Relaxed structures: Li2MgZnN2

In Li2MgZnN2, every Zn atom was replaced by Cd or Hg. Each began in the structure of Li2MgZnN2, and the atoms and the lattice relaxed within its symmetry.

Li2MgZnN2 (R3m), relaxed in LDA (SIESTA):
{"group": "R3m", "cell": {"a": 3.439, "c": 16.83}, "sites": [["Li", "3a", 0, 0, 0.0003], ["Li", "3a", 0, 0, 0.5089], ["Mg", "3a", 0, 0, 0.7563], ["N", "3a", 0, 0, 0.1306], ["N", "3a", 0, 0, 0.63], ["Zn", "3a", 0, 0, 0.2537]]}

Li2MgCdN2 (R3m), relaxed in PBEsol (Quantum ESPRESSO):
{"group": "R3m", "cell": {"a": 3.605, "c": 18.079}, "sites": [["Cd", "3a", 0, 0, 0.2536], ["Li", "3a", 0, 0, 0.0052], ["Li", "3a", 0, 0, 0.5022], ["Mg", "3a", 0, 0, 0.755], ["N", "3a", 0, 0, 0.1248], ["N", "3a", 0, 0, 0.639]]}

Li2MgCdN2 (R3m), relaxed in LDA (SIESTA):
{"group": "R3m", "cell": {"a": 3.573, "c": 17.851}, "sites": [["Cd", "3a", 0, 0, 0.2536], ["Li", "3a", 0, 0, 0.0052], ["Li", "3a", 0, 0, 0.5026], ["Mg", "3a", 0, 0, 0.7551], ["N", "3a", 0, 0, 0.1249], ["N", "3a", 0, 0, 0.6383]]}

Li2MgHgN2 (R3m), relaxed in PBEsol (Quantum ESPRESSO):
{"group": "R3m", "cell": {"a": 3.594, "c": 18.75}, "sites": [["Hg", "3a", 0, 0, 0.2504], ["Li", "3a", 0, 0, 0.0025], ["Li", "3a", 0, 0, 0.501], ["Mg", "3a", 0, 0, 0.756], ["N", "3a", 0, 0, 0.1247], ["N", "3a", 0, 0, 0.6451]]}

Li2MgHgN2 (R3m), relaxed in LDA (SIESTA):
{"group": "R3m", "cell": {"a": 3.554, "c": 18.538}, "sites": [["Hg", "3a", 0, 0, 0.7495], ["Li", "3a", 0, 0, 0.4985], ["Li", "3a", 0, 0, 0.9976], ["Mg", "3a", 0, 0, 0.244], ["N", "3a", 0, 0, 0.3556], ["N", "3a", 0, 0, 0.8751]]}

Li2MgCdN2 (R3m), held on the lattice of Li2MgZnN2, relaxed in r2SCAN (VASP):
{"group": "R3m", "cell": {"a": 3.476, "c": 16.987}, "sites": [["Cd", "3a", 0, 0, 0.7466], ["Li", "3a", 0, 0, 0.4974], ["Li", "3a", 0, 0, 0.9945], ["Mg", "3a", 0, 0, 0.2441], ["N", "3a", 0, 0, 0.361], ["N", "3a", 0, 0, 0.8767]]}

Li2MgCdN2 (R3m), held on the lattice of Li2MgZnN2, relaxed in LDA (SIESTA):
{"group": "R3m", "cell": {"a": 3.439, "c": 16.83}, "sites": [["Cd", "3a", 0, 0, 0.7467], ["Li", "3a", 0, 0, 0.4971], ["Li", "3a", 0, 0, 0.9943], ["Mg", "3a", 0, 0, 0.244], ["N", "3a", 0, 0, 0.3619], ["N", "3a", 0, 0, 0.8764]]}
